Relaxed structures: P63/mmc Mg(0001) on P4/mmm TiAl(101)

13 cells of Mg(0001) on 8 of TiAl(101), with [2-750] along [010]; the film is strained by +0.6% and −0.9% in the plane and +0.2% along its normal. The learned potential PET-MAD placed the film on the substrate, for up to three pairs of terminations. DFT then relaxed up to 6 Å on each side of the interface, with the rest of the substrate held and the rest of the film rigid, and the same atoms of each slab alone.

The interface (Al40Mg65Ti40), relaxed in r2SCAN+rVV10:
145
Lattice="-11.2248 0 0 -5.6124 -9.873 0 0 0 35.84" pbc="T T F"
Al -15.436 -8.821 6.832
Al -12.63 -8.821 6.832
Al -9.823 -8.821 6.832
Al -7.017 -8.821 6.832
Al -12.63 -3.885 6.832
Al -9.823 -3.885 6.832
Al -7.017 -3.885 6.832
Al -4.211 -3.885 6.832
Ti -14.032 -6.367 6.953
Ti -11.226 -6.367 6.953
Ti -8.42 -6.367 6.953
Ti -5.614 -6.367 6.953
Ti -11.226 -1.431 6.953
Ti -8.42 -1.431 6.953
Ti -5.614 -1.431 6.953
Ti -2.808 -1.431 6.953
Ti -14.032 -9.717 9.233
Ti -11.226 -9.717 9.233
Ti -8.42 -9.717 9.233
Ti -5.613 -9.717 9.233
Al -12.627 -7.248 9.209
Al -9.821 -7.248 9.209
Al -7.015 -7.248 9.209
Al -4.208 -7.248 9.209
Ti -11.226 -4.78 9.233
Ti -8.42 -4.78 9.233
Ti -5.614 -4.78 9.233
Ti -2.807 -4.78 9.233
Al -9.821 -2.311 9.209
Al -7.015 -2.311 9.209
Al -4.208 -2.311 9.209
Al -1.402 -2.311 9.209
Ti -14.031 -8.127 11.522
Ti -11.225 -8.127 11.522
Ti -8.419 -8.127 11.522
Ti -5.612 -8.127 11.522
Al -12.628 -5.659 11.522
Al -9.822 -5.659 11.522
Al -7.016 -5.659 11.522
Al -4.209 -5.659 11.522
Ti -11.225 -3.19 11.522
Ti -8.419 -3.19 11.522
Ti -5.612 -3.19 11.522
Ti -2.806 -3.19 11.522
Al -9.822 -0.722 11.522
Al -7.016 -0.722 11.522
Al -4.209 -0.722 11.522
Al -1.403 -0.722 11.522
Al -12.646 -9.056 13.813
Al -9.845 -9.052 13.836
Al -15.456 -9.011 13.81
Al -7.038 -9.018 13.826
Ti -14.032 -6.559 13.794
Ti -11.222 -6.581 13.813
Ti -5.64 -6.559 13.839
Al -12.602 -4.086 13.822
Al -9.819 -4.089 13.833
Al -7.024 -4.095 13.841
Al -4.192 -4.093 13.833
Ti -11.22 -1.612 13.842
Ti -8.423 -1.635 13.841
Ti -8.439 -6.59 13.863
Ti -5.606 -1.666 13.853
Ti -2.791 -1.642 13.851
Al -12.652 -7.509 15.99
Al -4.208 -7.356 16.025
Ti -14.18 -9.863 16.095
Ti -5.675 -9.782 16.104
Ti -13.919 -4.966 16.074
Ti -11.181 -5.038 16.084
Ti -8.411 -4.969 16.113
Ti -5.558 -4.885 16.115
Al -9.864 -2.501 16.138
Al -7.092 -2.489 16.15
Ti -5.704 -0.097 16.107
Ti -2.829 -0.004 16.116
Al -9.858 -7.504 16.16
Al -7.017 -7.362 16.183
Al -12.574 -2.495 16.166
Al -4.145 -2.505 16.162
Mg -15.537 -8.052 18.641
Mg -12.576 -6.945 18.643
Mg -8.644 -3.313 18.62
Mg -5.623 -2.52 18.62
Mg -10.219 -9.273 18.68
Mg -7.278 -8.73 18.67
Mg -9.6 -6.195 18.677
Mg -6.648 -5.651 18.698
Mg -3.731 -4.85 18.723
Mg -11.865 -3.988 18.675
Mg -2.633 -1.715 18.66
Mg -10.696 -1.084 18.692
Mg -7.545 -0.232 18.743
Mg -13.824 -8.361 21.239
Mg -10.841 -7.594 21.221
Mg -7.84 -6.869 21.235
Mg -6.903 -3.823 21.237
Mg -3.875 -3.055 21.241
Mg -12.077 -2.269 21.24
Mg -9.013 -1.531 21.241
Mg -5.617 -9.144 21.268
Mg -4.809 -6.133 21.254
Mg -13.004 -5.316 21.274
Mg -9.963 -4.54 21.263
Mg -5.988 -0.789 21.27
Mg -3.014 -0.017 21.281
Mg -10.381 -9.369 23.823
Mg -7.359 -8.61 23.823
Mg -15.562 -7.85 23.823
Mg -12.54 -7.091 23.823
Mg -9.518 -6.331 23.823
Mg -6.496 -5.572 23.823
Mg -3.474 -4.812 23.823
Mg -11.676 -4.053 23.823
Mg -8.654 -3.293 23.823
Mg -5.632 -2.534 23.823
Mg -2.61 -1.775 23.823
Mg -10.813 -1.015 23.823
Mg -7.791 -0.256 23.823
Mg -5.622 -9.128 26.421
Mg -13.825 -8.369 26.421
Mg -10.803 -7.609 26.421
Mg -7.781 -6.85 26.421
Mg -4.759 -6.09 26.421
Mg -12.962 -5.331 26.421
Mg -9.94 -4.571 26.421
Mg -6.918 -3.812 26.421
Mg -3.896 -3.052 26.421
Mg -12.098 -2.293 26.421
Mg -9.076 -1.534 26.421
Mg -6.054 -0.774 26.421
Mg -3.032 -0.015 26.421
Mg -10.383 -9.37 29.041
Mg -7.361 -8.611 29.041
Mg -15.564 -7.851 29.041
Mg -12.542 -7.092 29.041
Mg -9.52 -6.332 29.041
Mg -6.498 -5.573 29.041
Mg -3.476 -4.813 29.041
Mg -11.678 -4.054 29.041
Mg -8.656 -3.294 29.041
Mg -5.634 -2.535 29.041
Mg -2.612 -1.775 29.041
Mg -10.815 -1.016 29.041
Mg -7.793 -0.257 29.041

The strained slab of P63/mmc Mg(0001) alone (Mg65), relaxed in r2SCAN+rVV10:
65
Lattice="-11.2248 0 0 -5.6124 -9.873 0 0 0 24" pbc="T T F"
Mg -10.402 -9.372 6.787
Mg -7.381 -8.612 6.786
Mg -15.583 -7.853 6.784
Mg -12.56 -7.093 6.785
Mg -9.538 -6.333 6.786
Mg -6.516 -5.574 6.786
Mg -3.494 -4.814 6.789
Mg -11.698 -4.056 6.788
Mg -8.676 -3.296 6.786
Mg -5.653 -2.536 6.785
Mg -2.63 -1.776 6.788
Mg -10.832 -1.015 6.787
Mg -7.81 -0.259 6.789
Mg -5.634 -9.133 9.407
Mg -13.837 -8.375 9.405
Mg -10.816 -7.616 9.405
Mg -7.794 -6.856 9.405
Mg -4.769 -6.098 9.405
Mg -12.971 -5.337 9.407
Mg -9.949 -4.577 9.406
Mg -6.925 -3.819 9.405
Mg -3.902 -3.06 9.406
Mg -12.106 -2.297 9.406
Mg -9.085 -1.539 9.406
Mg -6.064 -0.782 9.405
Mg -3.044 -0.021 9.408
Mg -10.401 -9.369 11.999
Mg -7.379 -8.61 11.999
Mg -15.582 -7.85 11.999
Mg -12.56 -7.091 11.999
Mg -9.538 -6.331 11.999
Mg -6.516 -5.572 11.999
Mg -3.494 -4.812 11.999
Mg -11.697 -4.053 11.999
Mg -8.675 -3.293 11.999
Mg -5.652 -2.534 11.999
Mg -2.63 -1.775 11.999
Mg -10.833 -1.015 11.999
Mg -7.811 -0.256 11.999
Mg -5.643 -9.128 14.597
Mg -13.845 -8.369 14.597
Mg -10.823 -7.609 14.597
Mg -7.801 -6.85 14.597
Mg -4.779 -6.09 14.597
Mg -12.982 -5.331 14.597
Mg -9.96 -4.571 14.597
Mg -6.938 -3.812 14.597
Mg -3.916 -3.052 14.597
Mg -12.118 -2.293 14.597
Mg -9.096 -1.534 14.597
Mg -6.074 -0.774 14.597
Mg -3.052 -0.015 14.597
Mg -10.403 -9.37 17.216
Mg -7.381 -8.611 17.216
Mg -15.584 -7.851 17.216
Mg -12.562 -7.092 17.216
Mg -9.54 -6.332 17.216
Mg -6.518 -5.573 17.216
Mg -3.496 -4.813 17.216
Mg -11.698 -4.054 17.216
Mg -8.676 -3.294 17.216
Mg -5.654 -2.535 17.216
Mg -2.632 -1.775 17.216
Mg -10.835 -1.016 17.216
Mg -7.813 -0.257 17.216
